Relaxed surfaces of Sr8O9 (P4/mmm)

Miller indices refer to the conventional cell with roughly a = 3.6 Å, c = 21.6 Å. A slab's termination, or an adsorbate's site, needn't be the most stable one. Unless it was free, the lattice is the bulk crystal's, which may come from another functional.

A (001) slab (9 O and 8 Sr atoms), relaxed in r2SCAN with the first 8 atoms held:
17
Lattice="3.6228 0 0 0 3.6228 0 0 0 34.7657" pbc="T T F"
O 0 0 14.123
Sr 1.811 1.811 14.117
Sr 0 0 16.711
O 1.811 1.811 16.71
O 0 0 19.301
Sr 1.811 1.811 19.301
Sr 0 0 21.891
O 1.811 1.811 21.891
O 0 0 7.706
Sr 1.811 1.811 8.592
O 0 0 9.193
O 1.811 1.811 11.516
Sr 0 0 11.567
O 0 0 24.506
Sr 1.811 1.811 24.482
Sr 0 0 27.041
O 1.811 1.811 26.979

A (111) slab (45 O and 40 Sr atoms), relaxed in r2SCAN with the first 30 atoms held:
85
Lattice="5.1234 0 0 2.5617 21.8853 0 0 0 27.8433" pbc="T T F"
O 2.562 12.766 11.905
Sr 5.123 12.765 11.905
Sr 2.562 15.341 12.209
O 5.123 15.335 12.208
O 2.562 17.905 12.511
Sr 5.123 17.871 12.507
O 5.123 20.257 12.788
Sr 2.562 20.986 12.874
O 5.123 21.714 12.96
Sr 2.562 2.215 13.241
O 5.123 2.182 13.237
Sr 5.123 4.745 13.539
O 2.562 4.751 13.54
Sr 2.562 7.321 13.843
O 5.123 7.321 13.843
O 2.562 9.893 14.146
Sr 5.123 9.893 14.146
Sr 2.562 12.465 14.449
O 5.123 12.466 14.449
O 2.562 15.035 14.752
Sr 5.123 15.041 14.753
Sr 2.562 17.571 15.051
O 5.123 17.605 15.055
O 2.562 19.958 15.332
Sr 5.123 20.686 15.418
O 2.562 21.414 15.504
O 2.562 1.882 15.781
Sr 5.123 1.915 15.785
Sr 2.562 4.445 16.083
O 5.123 4.451 16.084
O 5.123 21.008 7.695
Sr 5.123 0.261 7.945
O 2.562 0.529 8.191
O 5.123 2.706 8.257
Sr 2.562 2.912 8.336
O 2.562 5.416 8.512
Sr 5.123 5.396 8.48
Sr 2.562 7.957 8.749
O 5.123 7.933 8.811
O 2.562 10.512 9.11
Sr 5.123 10.505 9.054
Sr 2.562 13.049 9.372
O 5.123 13.064 9.425
O 2.562 15.599 9.731
Sr 5.123 15.599 9.666
Sr 2.562 18.056 10
O 5.123 18.16 10.061
O 2.562 20.48 10.075
Sr 5.123 20.773 10.133
O 5.123 0.02 10.471
O 2.562 2.724 10.738
Sr 5.123 2.497 10.778
Sr 2.562 5.129 11.024
O 5.123 5.099 10.956
O 2.562 7.69 11.27
Sr 5.123 7.654 11.29
Sr 2.562 10.209 11.597
O 5.123 10.214 11.557
O 2.562 6.988 16.424
Sr 5.123 7.015 16.387
O 5.123 9.537 16.714
Sr 2.562 9.572 16.697
O 2.562 12.092 17.026
Sr 5.123 12.131 16.993
O 5.123 14.65 17.296
Sr 2.562 14.695 17.283
O 2.562 17.17 17.718
Sr 5.123 17.326 17.67
O 5.123 19.773 17.725
Sr 2.562 20.796 17.928
O 5.123 21.225 17.933
O 5.123 1.452 18.238
Sr 2.562 1.673 18.25
O 2.562 4.13 18.56
Sr 5.123 4.169 18.625
O 5.123 6.642 18.868
Sr 2.562 6.708 18.927
O 2.562 9.213 19.17
Sr 5.123 9.245 19.23
O 5.123 11.724 19.461
Sr 2.562 11.78 19.526
O 2.562 14.298 19.77
Sr 5.123 14.29 19.811
O 5.123 16.665 20.047
Sr 2.562 16.71 20.098

A (110) slab (36 O and 32 Sr atoms), relaxed in r2SCAN with the first 34 atoms held:
68
Lattice="5.1234 0 0 0 21.7349 0 0 0 23.0852" pbc="T T F"
Sr 2.562 0 10.262
O 0 0.733 10.262
Sr 0 3.136 10.262
O 2.562 3.103 10.262
O 0 5.69 10.262
Sr 2.562 5.684 10.262
Sr 0 8.277 10.262
O 2.562 8.277 10.262
O 0 10.867 10.262
Sr 2.562 10.867 10.262
Sr 0 13.457 10.262
O 2.562 13.458 10.262
O 0 16.045 10.262
Sr 2.562 16.051 10.262
Sr 0 18.599 10.262
O 2.562 18.632 10.262
O 0 21.002 10.262
Sr 0 0 12.823
O 2.562 0.733 12.823
O 0 3.103 12.823
Sr 2.562 3.136 12.823
Sr 0 5.684 12.823
O 2.562 5.69 12.823
O 0 8.277 12.823
Sr 2.562 8.277 12.823
Sr 0 10.867 12.823
O 2.562 10.867 12.823
O 0 13.458 12.823
Sr 2.562 13.457 12.823
O 2.562 16.045 12.823
Sr 0 16.051 12.823
O 0 18.632 12.823
Sr 2.562 18.599 12.823
O 2.562 21.002 12.823
Sr 0 5.69 7.704
Sr 2.562 8.282 7.721
Sr 0 10.867 7.717
Sr 2.562 13.453 7.721
Sr 0 16.045 7.704
Sr 0 0 7.809
O 2.562 0.736 7.84
O 0 3.134 7.785
Sr 2.562 3.158 7.782
O 2.562 5.697 7.776
O 0 8.283 7.77
O 2.562 10.867 7.772
O 0 13.452 7.77
O 2.562 16.038 7.776
O 0 18.601 7.785
Sr 2.562 18.577 7.782
O 2.562 20.999 7.84
O 0 0.736 15.245
O 0 20.999 15.245
Sr 2.562 0 15.276
O 2.562 3.134 15.3
Sr 0 3.158 15.304
O 0 5.697 15.309
O 2.562 8.283 15.315
O 0 10.867 15.313
O 2.562 13.452 15.315
O 0 16.038 15.309
Sr 0 18.577 15.304
O 2.562 18.601 15.3
Sr 2.562 5.69 15.381
Sr 0 8.282 15.364
Sr 2.562 10.867 15.368
Sr 0 13.453 15.364
Sr 2.562 16.045 15.381

A (112) slab (45 O and 40 Sr atoms), relaxed in r2SCAN with the first 32 atoms held:
85
Lattice="5.1234 0 0 0 22.3306 0 0 0 27.4409" pbc="T T F"
O 0 14.441 11.55
Sr 2.562 14.447 11.551
Sr 0 3.769 11.666
O 2.562 3.775 11.667
Sr 0 16.927 12.135
O 2.562 16.96 12.143
O 0 6.293 12.261
Sr 2.562 6.293 12.261
O 0 19.266 12.687
Sr 0 8.814 12.855
O 2.562 8.814 12.855
Sr 2.562 19.98 12.855
O 0 20.693 13.023
O 0 11.336 13.449
Sr 2.562 11.335 13.449
Sr 0 0.702 13.575
O 2.562 0.669 13.567
Sr 0 13.86 14.044
O 2.562 13.854 14.043
O 0 3.187 14.161
Sr 2.562 3.181 14.159
Sr 2.562 16.339 14.629
O 0 16.372 14.637
Sr 0 5.706 14.754
O 2.562 5.705 14.754
O 2.562 18.678 15.18
O 0 8.227 15.348
Sr 2.562 8.227 15.348
Sr 0 19.392 15.348
O 2.562 20.106 15.517
Sr 0 10.747 15.943
O 2.562 10.748 15.943
O 0 20.52 7.716
Sr 0 10.282 7.841
O 2.562 10.295 7.933
Sr 2.562 21.646 8.075
O 0 21.886 8.309
O 0 12.579 8.541
Sr 2.562 12.614 8.501
O 2.562 1.702 8.668
Sr 0 1.882 8.752
Sr 0 15.056 9.074
O 2.562 15.068 9.138
O 0 4.334 9.223
Sr 2.562 4.326 9.198
Sr 2.562 17.432 9.68
O 2.562 6.74 9.836
Sr 0 6.78 9.788
O 0 17.527 9.755
O 0 9.353 10.142
O 2.562 19.801 10.051
Sr 0 20.092 10.127
Sr 2.562 9.325 10.178
O 2.562 21.179 10.569
O 2.562 11.945 10.928
Sr 0 11.913 10.973
O 0 1.426 11.127
Sr 2.562 1.231 11.156
Sr 2.562 0.134 16.003
O 0 0.165 16.087
O 0 13.218 16.531
Sr 2.562 13.263 16.521
Sr 0 2.646 16.636
O 2.562 2.562 16.678
O 2.562 15.679 17.229
Sr 0 15.812 17.193
Sr 2.562 5.193 17.438
O 0 5.14 17.472
O 0 18.214 17.517
Sr 0 7.723 17.817
O 2.562 7.712 17.758
Sr 2.562 19.194 17.844
O 0 19.631 17.88
O 0 10.115 18.354
Sr 2.562 10.157 18.417
O 2.562 21.642 18.408
Sr 0 21.895 18.446
Sr 0 12.6 18.998
O 2.562 12.619 18.955
O 0 1.95 19.073
Sr 2.562 1.881 19.097
O 0 14.931 19.497
Sr 2.562 14.972 19.547
O 2.562 4.176 19.679
Sr 0 4.234 19.777

A (112) slab (45 O and 40 Sr atoms), relaxed in r2SCAN with the first 30 atoms held:
85
Lattice="5.1234 0 0 0 22.3306 0 0 0 27.7494" pbc="T T F"
Sr 0 15.035 11.977
O 2.562 15.029 11.976
O 0 4.363 12.093
Sr 2.562 4.357 12.092
O 0 17.548 12.569
Sr 2.562 17.515 12.562
Sr 0 6.881 12.687
O 2.562 6.881 12.687
O 2.562 19.854 13.113
O 0 9.402 13.281
Sr 2.562 9.402 13.281
Sr 0 20.567 13.281
O 2.562 21.281 13.449
Sr 0 11.923 13.875
O 2.562 11.923 13.875
O 0 1.257 13.993
Sr 2.562 1.289 14.001
O 0 14.441 14.469
Sr 2.562 14.447 14.47
Sr 0 3.769 14.585
O 2.562 3.775 14.587
Sr 0 16.927 15.055
O 2.562 16.96 15.063
O 0 6.293 15.18
Sr 2.562 6.293 15.18
O 0 19.266 15.606
Sr 0 8.814 15.774
O 2.562 8.814 15.774
Sr 2.562 19.98 15.774
O 0 20.693 15.943
Sr 0 8.356 7.672
O 2.562 8.385 7.766
O 2.562 21.071 8.133
Sr 2.562 10.705 8.337
O 0 10.649 8.374
Sr 0 22.202 8.494
O 2.562 0.111 8.715
Sr 0 13.137 8.912
O 2.562 13.178 8.975
O 0 2.263 9.099
Sr 2.562 2.431 9.181
Sr 2.562 15.611 9.486
Sr 0 4.835 9.636
O 0 15.6 9.554
O 2.562 4.848 9.661
O 0 7.4 9.97
Sr 2.562 7.396 10.006
Sr 0 17.989 10.096
O 2.562 18.102 10.178
O 0 20.366 10.459
Sr 2.562 20.654 10.544
Sr 0 9.984 10.795
O 2.562 10.021 10.768
O 0 21.741 10.987
O 0 12.514 11.341
Sr 2.562 12.516 11.397
Sr 0 1.79 11.586
O 2.562 1.993 11.554
Sr 0 0.736 16.429
O 0 11.291 16.387
Sr 2.562 11.321 16.363
O 2.562 0.711 16.489
Sr 0 13.827 16.95
O 2.562 13.792 16.956
Sr 2.562 3.287 17.248
O 0 3.197 17.301
O 2.562 5.8 17.589
Sr 2.562 16.353 17.619
Sr 0 5.806 17.655
O 0 16.257 17.665
O 2.562 18.739 17.906
O 0 8.222 18.198
Sr 0 19.698 18.235
Sr 2.562 8.237 18.259
O 2.562 20.141 18.313
Sr 2.562 0.067 18.843
Sr 0 10.702 18.844
O 2.562 10.674 18.779
O 0 22.248 18.842
Sr 2.562 13.147 19.427
O 0 13.174 19.375
O 2.562 2.317 19.515
Sr 0 2.269 19.587
O 2.562 15.481 19.928
Sr 0 15.524 19.981
